Relaxed structures: Cmcm TiSi2(010) on I4/mmm SnF4(001)

5 cells of TiSi2(010) on 4 of SnF4(001), with [10-2] along [100]; the film is strained by +3.2% and +2.0% in the plane and −1.1% along its normal. The learned potential PET-MAD placed the film on the substrate, for up to three pairs of terminations. DFT then relaxed up to 6 Å on each side of the interface, with the rest of the substrate held and the rest of the film rigid, and the same atoms of each slab alone.

The interface (80 F, 40 Si, 20 Sn and 20 Ti atoms), relaxed in r2SCAN+rVV10:
160
Lattice="8.1294 0 0 0 8.1294 0 0 0 46.08" pbc="T T F"
F 4.053 0 6.686
F 8.118 0 6.686
F 4.053 4.065 6.686
F 8.118 4.065 6.686
F 4.063 2.03 8.548
F 8.128 2.03 8.548
F 2.028 4.061 8.549
F 6.093 4.061 8.549
F 4.063 6.095 8.548
F 8.128 6.095 8.548
F 2.028 8.126 8.549
F 6.093 8.126 8.549
Sn 4.061 4.061 8.563
Sn 8.126 4.061 8.563
Sn 4.061 8.126 8.563
Sn 8.126 8.126 8.563
F 4.061 0.003 10.453
F 8.125 0.003 10.453
F 4.061 4.067 10.453
F 8.125 4.067 10.453
F 2.03 2.034 10.586
F 6.095 2.034 10.586
F 2.03 6.099 10.586
F 6.095 6.099 10.586
F 2.032 0 12.478
F 6.097 0 12.478
F 0 2.032 12.478
Sn 2.032 2.032 12.478
F 4.065 2.032 12.478
Sn 6.097 2.032 12.478
F 2.032 4.065 12.478
F 6.097 4.065 12.478
F 0 6.097 12.478
Sn 2.032 6.097 12.478
F 4.065 6.097 12.478
Sn 6.097 6.097 12.478
F 0 0 14.381
F 4.065 0 14.381
F 2.032 2.032 14.378
F 6.097 2.032 14.378
F 0 4.065 14.381
F 4.065 4.065 14.381
F 2.032 6.097 14.378
F 6.097 6.097 14.378
Sn 0 0 16.281
F 2.032 0 16.281
Sn 4.065 0 16.281
F 6.097 0 16.281
F 0 2.032 16.281
F 4.065 2.032 16.281
Sn 0 4.065 16.281
F 2.032 4.065 16.281
Sn 4.065 4.065 16.281
F 6.097 4.065 16.281
F 0 6.097 16.281
F 4.065 6.097 16.281
F 0 0 18.181
F 4.065 0 18.181
F 2.032 2.032 18.184
F 6.097 2.032 18.184
F 0 4.065 18.181
F 4.065 4.065 18.181
F 2.032 6.097 18.184
F 6.097 6.097 18.184
F 2.032 0 20.084
F 6.097 0 20.084
F 0 2.032 20.084
Sn 2.032 2.032 20.084
F 4.065 2.032 20.084
Sn 6.097 2.032 20.084
F 2.032 4.065 20.084
F 6.097 4.065 20.084
F 0 6.097 20.084
Sn 2.032 6.097 20.084
F 4.065 6.097 20.084
Sn 6.097 6.097 20.084
F 4.073 3.846 21.798
F 8.126 4.277 21.768
F 0.053 -0.001 21.939
F 6.498 2.146 22.037
F 1.685 2.174 22.033
F 2.109 6.12 22
F 6.035 6.065 21.998
F 4.297 0.17 22.173
Sn 0.045 3.035 23.208
Sn 4.202 4.442 23.69
Sn 0.228 7.314 23.739
F 2.269 0.243 23.89
F 4.122 2.285 24.028
F 1.547 3.928 24.049
Sn 4.228 0.315 24.102
F 6.602 3.809 24.075
F 6.167 0.094 24.168
F 0.118 1.406 24.238
F 4.019 6.78 25.047
F 4.534 1.017 26.162
F 6.557 6.029 26.25
F 8.118 2.988 26.273
F 3.197 4.282 26.271
F 1.424 7.723 26.293
Ti 4.761 1.167 28.044
Ti 8.059 2.834 28.039
Ti 6.433 6.064 28.018
Ti 3.175 4.423 28.052
Ti 1.534 7.697 28.075
Si 7.213 0.404 28.546
Si 2.353 1.994 28.585
Si 5.618 3.607 28.55
Si 0.745 5.263 28.597
Si 3.978 6.866 28.559
Si 5.606 7.702 30.147
Si 0.721 1.194 30.167
Si 3.996 2.808 30.153
Si 7.233 4.44 30.161
Si 2.37 6.07 30.193
Ti 3.172 0.384 30.717
Ti 6.426 2.004 30.717
Ti 1.555 3.627 30.72
Ti 4.805 5.255 30.718
Ti 8.045 6.891 30.715
Si 7.242 0.383 32.711
Si 4.802 1.194 32.686
Si 2.364 2.009 32.712
Si 8.055 2.822 32.687
Si 5.615 3.634 32.709
Si 3.179 4.447 32.689
Si 0.738 5.26 32.706
Si 6.428 6.072 32.686
Si 3.991 6.885 32.708
Si 1.55 7.699 32.688
Ti 0.738 1.195 34.649
Ti 3.989 2.821 34.649
Ti 7.241 4.447 34.649
Ti 2.364 6.073 34.649
Ti 5.615 7.699 34.649
Si 3.177 0.382 35.233
Si 6.428 2.008 35.233
Si 1.551 3.634 35.233
Si 4.803 5.26 35.233
Si 8.054 6.885 35.233
Si 4.802 1.192 36.848
Si 8.053 2.818 36.848
Si 3.176 4.444 36.848
Si 6.428 6.07 36.848
Si 1.55 7.696 36.848
Ti 7.241 0.378 37.304
Ti 2.363 2.004 37.304
Ti 5.615 3.63 37.304
Ti 0.737 5.256 37.304
Ti 3.989 6.882 37.304
Si 3.169 0.384 39.316
Si 0.736 1.192 39.296
Si 6.421 2.01 39.316
Si 3.988 2.818 39.296
Si 1.544 3.635 39.316
Si 7.24 4.444 39.296
Si 4.795 5.261 39.316
Si 2.362 6.07 39.296
Si 8.047 6.887 39.316
Si 5.614 7.696 39.296

The strained slab of Cmcm TiSi2(010) alone (40 Si and 20 Ti atoms), relaxed in r2SCAN+rVV10:
60
Lattice="8.1294 0 0 0 8.1294 0 0 0 25.6" pbc="T T F"
Ti 4.79 1.307 7.25
Ti 8.042 2.933 7.25
Ti 3.164 4.558 7.25
Ti 6.416 6.184 7.25
Ti 1.538 7.81 7.25
Si 7.229 0.494 7.372
Si 2.351 2.12 7.372
Si 5.603 3.746 7.372
Si 0.725 5.372 7.372
Si 3.977 6.997 7.372
Si 0.726 1.306 9.109
Si 3.977 2.932 9.109
Si 7.229 4.558 9.109
Si 2.351 6.184 9.109
Si 5.603 7.81 9.109
Ti 3.164 0.494 9.729
Ti 6.416 2.119 9.729
Ti 1.538 3.745 9.729
Ti 4.79 5.371 9.729
Ti 8.042 6.997 9.729
Si 7.229 0.493 11.701
Si 4.79 1.306 11.686
Si 2.351 2.119 11.701
Si 8.042 2.932 11.686
Si 5.603 3.745 11.701
Si 3.164 4.558 11.686
Si 0.726 5.371 11.701
Si 6.416 6.184 11.686
Si 3.977 6.997 11.701
Si 1.538 7.81 11.686
Ti 0.725 1.306 13.66
Ti 3.977 2.932 13.66
Ti 7.229 4.558 13.66
Ti 2.351 6.184 13.66
Ti 5.603 7.81 13.66
Si 3.164 0.493 14.244
Si 6.416 2.119 14.244
Si 1.538 3.745 14.244
Si 4.79 5.371 14.244
Si 8.042 6.997 14.244
Si 4.789 1.304 15.859
Si 8.041 2.929 15.859
Si 3.163 4.555 15.859
Si 6.415 6.181 15.859
Si 1.537 7.807 15.859
Ti 7.228 0.489 16.314
Ti 2.351 2.115 16.314
Ti 5.602 3.741 16.314
Ti 0.725 5.367 16.314
Ti 3.977 6.993 16.314
Si 3.157 0.495 18.327
Si 0.724 1.303 18.307
Si 6.409 2.121 18.327
Si 3.975 2.929 18.307
Si 1.531 3.747 18.327
Si 7.227 4.555 18.307
Si 4.783 5.373 18.327
Si 2.349 6.181 18.307
Si 8.034 6.999 18.327
Si 5.601 7.807 18.307

The interface (80 F, 40 Si, 20 Sn and 20 Ti atoms), relaxed in r2SCAN+rVV10:
160
Lattice="8.1294 0 0 0 8.1294 0 0 0 46.08" pbc="T T F"
F 4.053 0 6.789
F 8.118 0 6.789
F 4.053 4.065 6.789
F 8.118 4.065 6.789
F 4.063 2.03 8.651
F 8.128 2.03 8.651
F 2.028 4.061 8.652
Sn 4.061 4.061 8.666
F 6.093 4.061 8.652
Sn 8.126 4.061 8.666
F 4.063 6.095 8.651
F 8.128 6.095 8.651
F 2.028 8.126 8.652
Sn 4.061 8.126 8.666
F 6.093 8.126 8.652
Sn 8.126 8.126 8.666
F 4.061 0.003 10.557
F 8.125 0.003 10.557
F 4.061 4.067 10.557
F 8.125 4.067 10.557
F 2.03 2.034 10.69
F 6.095 2.034 10.69
F 2.03 6.099 10.69
F 6.095 6.099 10.69
F 2.032 0 12.581
F 6.097 0 12.581
F 0 2.032 12.581
Sn 2.032 2.032 12.581
F 4.065 2.032 12.581
Sn 6.097 2.032 12.581
F 2.032 4.065 12.581
F 6.097 4.065 12.581
F 0 6.097 12.581
Sn 2.032 6.097 12.581
F 4.065 6.097 12.581
Sn 6.097 6.097 12.581
F 0 0 14.484
F 4.065 0 14.484
F 2.032 2.032 14.481
F 6.097 2.032 14.481
F 0 4.065 14.484
F 4.065 4.065 14.484
F 2.032 6.097 14.481
F 6.097 6.097 14.481
Sn 0 0 16.384
F 2.032 0 16.384
Sn 4.065 0 16.384
F 6.097 0 16.384
F 0 2.032 16.384
F 4.065 2.032 16.384
Sn 0 4.065 16.384
F 2.032 4.065 16.384
Sn 4.065 4.065 16.384
F 6.097 4.065 16.384
F 0 6.097 16.384
F 4.065 6.097 16.384
F 0 0 18.284
F 4.065 0 18.284
F 2.032 2.032 18.287
F 6.097 2.032 18.287
F 0 4.065 18.284
F 4.065 4.065 18.284
F 2.032 6.097 18.287
F 6.097 6.097 18.287
F 2.032 0 20.187
F 6.097 0 20.187
F 0 2.032 20.187
Sn 2.032 2.032 20.187
F 4.065 2.032 20.187
Sn 6.097 2.032 20.187
F 2.032 4.065 20.187
F 6.097 4.065 20.187
F 0 6.097 20.187
Sn 2.032 6.097 20.187
F 4.065 6.097 20.187
Sn 6.097 6.097 20.187
F 4.094 8.046 21.826
F 0.008 0.076 22.141
F 2.092 1.98 22.101
F 6.046 2.076 22.095
F 0.005 4.183 22.14
F 1.989 6.138 22.085
F 6.129 6.055 22.089
F 3.911 4.057 22.36
Sn 3.971 0.598 23.66
Sn 8.095 0.233 24.036
F 0.179 2.264 24.046
Sn 8.017 4.324 24.019
F 4.135 6.466 24.131
F 6.185 0.386 24.234
F 5.964 4.213 24.161
Sn 3.935 4.548 24.203
F 7.797 6.336 24.319
F 1.887 4.704 24.355
F 1.822 7.992 24.411
F 3.647 2.857 25.051
F 7.927 4.091 25.91
F 8.034 0.628 26.11
F 4.248 5.001 26.332
F 5.173 7.435 26.435
Si 0.363 1.041 27.819
Si 1.698 5.661 28.047
Si 4.986 7.637 28.027
Si 2.562 0.2 28.139
Si 5.943 1.91 28.109
Si 1.208 3.257 28.146
Si 4.317 4.886 28.082
Si 3.538 2.466 28.247
Si 6.673 4.199 28.246
Si 7.606 6.423 28.17
Ti 6.783 0.099 29.872
Ti 3.498 6.559 29.918
Ti 1.95 1.707 30.233
Ti 5.127 3.301 30.195
Ti 0.252 4.865 30.151
Si 1.084 7.364 30.536
Si 7.595 2.463 30.612
Si 2.712 4.139 30.628
Si 5.955 5.755 30.599
Si 4.358 0.853 30.656
Si 2.709 0.027 32.208
Si 5.98 1.658 32.23
Si 1.08 3.306 32.221
Si 4.335 4.945 32.234
Si 7.588 6.576 32.184
Ti 0.274 0.866 32.756
Ti 3.526 2.492 32.756
Ti 6.778 4.117 32.756
Ti 1.9 5.743 32.756
Ti 5.152 7.369 32.756
Si 6.776 0.055 34.723
Si 4.335 0.867 34.736
Si 1.898 1.681 34.723
Si 7.587 2.493 34.736
Si 5.15 3.307 34.723
Si 2.709 4.119 34.736
Si 0.273 4.933 34.723
Si 5.961 5.745 34.736
Si 3.524 6.559 34.723
Si 1.083 7.37 34.736
Ti 2.712 0.052 36.684
Ti 5.963 1.678 36.684
Ti 1.086 3.304 36.684
Ti 4.337 4.93 36.684
Ti 7.589 6.556 36.684
Si 0.275 0.868 37.287
Si 3.527 2.494 37.287
Si 6.779 4.12 37.287
Si 1.901 5.745 37.287
Si 5.153 7.371 37.287
Si 6.781 0.053 39.001
Si 1.903 1.679 39.001
Si 5.155 3.305 39.001
Si 0.277 4.931 39.001
Si 3.529 6.557 39.001
Ti 4.342 0.867 39.156
Ti 7.594 2.493 39.156
Ti 2.716 4.119 39.156
Ti 5.968 5.745 39.156
Ti 1.09 7.37 39.156

The strained slab of Cmcm TiSi2(010) alone (40 Si and 20 Ti atoms), relaxed in r2SCAN+rVV10:
60
Lattice="8.1294 0 0 0 8.1294 0 0 0 25.6" pbc="T T F"
Si 2.717 0.172 7.244
Si 5.967 1.798 7.243
Si 1.091 3.422 7.242
Si 4.343 5.05 7.243
Si 7.593 6.676 7.242
Si 0.277 0.985 7.269
Si 3.529 2.611 7.268
Si 6.78 4.236 7.268
Si 1.904 5.863 7.268
Si 5.154 7.489 7.269
Ti 6.781 0.172 9.3
Ti 1.903 1.798 9.3
Ti 5.155 3.424 9.3
Ti 0.277 5.05 9.299
Ti 3.529 6.676 9.3
Si 4.343 0.985 9.741
Si 7.594 2.611 9.74
Si 2.717 4.237 9.739
Si 5.968 5.862 9.74
Si 1.091 7.488 9.74
Si 2.717 0.172 11.364
Si 5.969 1.797 11.364
Si 1.091 3.423 11.364
Si 4.343 5.049 11.364
Si 7.594 6.675 11.364
Ti 0.278 0.985 11.933
Ti 3.53 2.611 11.933
Ti 6.782 4.237 11.933
Ti 1.904 5.862 11.933
Ti 5.156 7.488 11.933
Si 6.78 0.174 13.901
Si 4.339 0.986 13.913
Si 1.902 1.8 13.901
Si 7.591 2.612 13.913
Si 5.154 3.426 13.901
Si 2.713 4.238 13.913
Si 0.276 5.052 13.901
Si 5.965 5.864 13.913
Si 3.528 6.678 13.901
Si 1.087 7.489 13.913
Ti 2.715 0.171 15.862
Ti 5.967 1.797 15.862
Ti 1.089 3.423 15.862
Ti 4.341 5.049 15.862
Ti 7.593 6.675 15.862
Si 0.279 0.987 16.465
Si 3.531 2.613 16.465
Si 6.782 4.239 16.465
Si 1.905 5.864 16.465
Si 5.157 7.49 16.465
Si 6.785 0.172 18.178
Si 1.907 1.798 18.178
Si 5.159 3.424 18.178
Si 0.281 5.05 18.178
Si 3.533 6.676 18.178
Ti 4.346 0.986 18.333
Ti 7.598 2.612 18.333
Ti 2.72 4.238 18.333
Ti 5.972 5.864 18.333
Ti 1.094 7.489 18.333
